Relaxed structures from a DFT study of a free-standing (010) film of 6 cation layers cut from monoclinic (P21/c) HfO2; with 1 × (O replaced by 2 Cl) on each face per 26 Å² cell

They can include metastable forms, forms that only their symmetry keeps from distorting, and reference structures, such as a clean host or a free molecule. Many lattices were held, and may come from another functional. Learned potentials proposed many of the starting structures, and made any amorphous part.

A film (4 Cl, 12 Hf and 22 O atoms), relaxed in r2SCAN+rVV10:
38
Lattice="5.0868 0 0 0.8486 5.1799 0 0 0 31.7" pbc="T T F"
Cl 5.399 1.944 7.008
Cl 3.66 4.736 7.446
O 1.04 4.226 8.832
Hf 1.106 0.666 8.867
Hf 4.404 3.633 9.658
O 4.984 1.714 10.085
O 2.345 0.085 10.458
O 2.818 2.738 10.778
O 5.348 4.297 11.287
Hf 3.802 1.114 11.735
Hf 2.09 4.09 12.168
O 0.541 0.927 12.679
O 3.218 2.496 13.249
O 3.626 5.104 13.263
O 0.967 3.49 13.777
Hf 1.628 1.524 14.322
Hf 4.263 3.681 14.757
O 4.96 1.74 15.329
O 2.274 0.101 15.766
O 2.698 2.691 15.91
O 5.385 4.33 16.347
Hf 3.839 1.091 16.92
Hf 2.053 4.115 17.354
O 0.544 0.901 17.899
O 3.202 2.515 18.414
O 3.643 5.085 18.427
O 0.967 3.52 19
Hf 1.667 1.5 19.508
Hf 4.227 3.703 19.942
O 4.925 1.705 20.387
O 2.396 0.147 20.894
O 2.77 2.674 21.22
O 5.401 4.295 21.604
Hf 3.981 1.041 22.015
O 0.619 1.621 22.844
Hf 1.529 3.244 22.816
Cl 3.239 2.121 24.228
Cl 0.772 4.512 24.692

A film (4 Cl, 12 Hf and 22 O atoms), relaxed in r2SCAN+rVV10:
38
Lattice="5.0868 0 0 0.8486 5.1799 0 0 0 31.3" pbc="T T F"
Cl 0.367 1.895 6.994
Cl 3.685 4.69 7.461
O 1.064 4.185 8.842
Hf 1.123 0.63 8.871
Hf 4.425 3.609 9.673
O 4.997 1.683 10.084
O 2.363 0.063 10.469
O 2.842 2.715 10.795
O 5.37 4.275 11.299
Hf 3.821 1.091 11.747
Hf 2.113 4.068 12.181
O 0.558 0.905 12.692
O 3.239 2.473 13.264
O 3.644 5.083 13.276
O 0.983 3.465 13.779
Hf 1.643 1.508 14.331
Hf 4.287 3.662 14.772
O 4.991 1.735 15.362
O 2.283 0.086 15.78
O 2.717 2.675 15.925
O 5.422 4.335 16.332
Hf 3.838 1.067 16.935
Hf 2.086 4.101 17.363
O 0.502 0.855 17.977
O 3.222 2.482 18.437
O 3.657 5.07 18.428
O 0.942 3.45 18.932
Hf 1.624 1.518 19.525
Hf 4.274 3.638 19.953
O 5.04 1.804 20.687
O 2.252 0.007 20.832
O 2.701 2.669 21.14
O 5.39 4.461 21.534
Hf 3.681 1.071 22.199
Hf 2.066 4.232 22.488
O 2.045 0.641 23.146
Cl 3.52 2.906 24.002
Cl 5.625 5.159 24.306

A film (4 Cl, 12 Hf and 22 O atoms), relaxed in r2SCAN+rVV10:
38
Lattice="5.0868 0 0 0.8486 5.1799 0 0 0 30.9" pbc="T T F"
Cl 5.212 2.568 6.994
Cl 3.107 0.315 7.297
O 2.481 3.231 8.154
Hf 1.653 1.642 8.811
Hf 4.118 3.661 9.102
O 4.979 1.873 9.77
O 2.288 0.08 10.161
O 2.688 2.596 10.468
O 5.478 4.398 10.607
Hf 3.86 1.047 11.347
Hf 2.06 4.107 11.774
O 0.521 0.853 12.376
O 3.244 2.478 12.874
O 3.655 5.072 12.864
O 0.929 3.436 13.308
Hf 1.667 1.515 13.935
Hf 4.278 3.659 14.369
O 5.022 1.765 14.994
O 2.293 0.091 15.378
O 2.718 2.681 15.522
O 5.446 4.355 15.906
Hf 3.854 1.069 16.531
Hf 2.092 4.105 16.965
O 0.505 0.846 17.592
O 3.23 2.482 18.036
O 3.668 5.068 18.025
O 0.946 3.444 18.524
Hf 1.636 1.517 19.126
Hf 4.284 3.637 19.553
O 5.054 1.808 20.293
O 2.264 0.006 20.432
O 2.712 2.67 20.739
O 5.403 4.464 21.13
Hf 3.694 1.071 21.798
Hf 2.077 4.233 22.089
O 2.057 0.641 22.746
Cl 3.531 2.905 23.603
Cl 5.637 5.158 23.906

A film (4 Cl, 12 Hf and 22 O atoms), relaxed in r2SCAN+rVV10:
38
Lattice="5.0868 0 0 0.8486 5.1799 0 0 0 31.1" pbc="T T F"
Cl 1.166 0.461 6.982
Cl 3.492 2.558 7.409
O 0.967 3.529 8.602
Hf 1.597 1.709 8.919
Hf 4.345 3.641 9.47
O 4.964 1.686 9.98
O 2.37 0.129 10.243
O 2.728 2.687 10.563
O 5.368 4.29 11.116
Hf 3.839 1.074 11.567
Hf 2.092 4.118 11.988
O 0.566 0.904 12.535
O 3.247 2.508 13.04
O 3.649 5.104 13.106
O 0.994 3.483 13.587
Hf 1.666 1.534 14.147
Hf 4.297 3.682 14.579
O 5.004 1.756 15.169
O 2.296 0.11 15.599
O 2.733 2.697 15.73
O 5.437 4.356 16.139
Hf 3.855 1.087 16.745
Hf 2.1 4.123 17.173
O 0.516 0.874 17.789
O 3.236 2.503 18.244
O 3.673 5.091 18.241
O 0.956 3.47 18.743
Hf 1.639 1.538 19.336
Hf 4.289 3.658 19.764
O 5.055 1.824 20.498
O 2.266 0.027 20.644
O 2.716 2.689 20.95
O 5.404 4.481 21.344
Hf 3.696 1.09 22.009
Hf 2.081 4.252 22.299
O 2.061 0.66 22.959
Cl 3.534 2.925 23.814
Cl 5.64 5.178 24.118
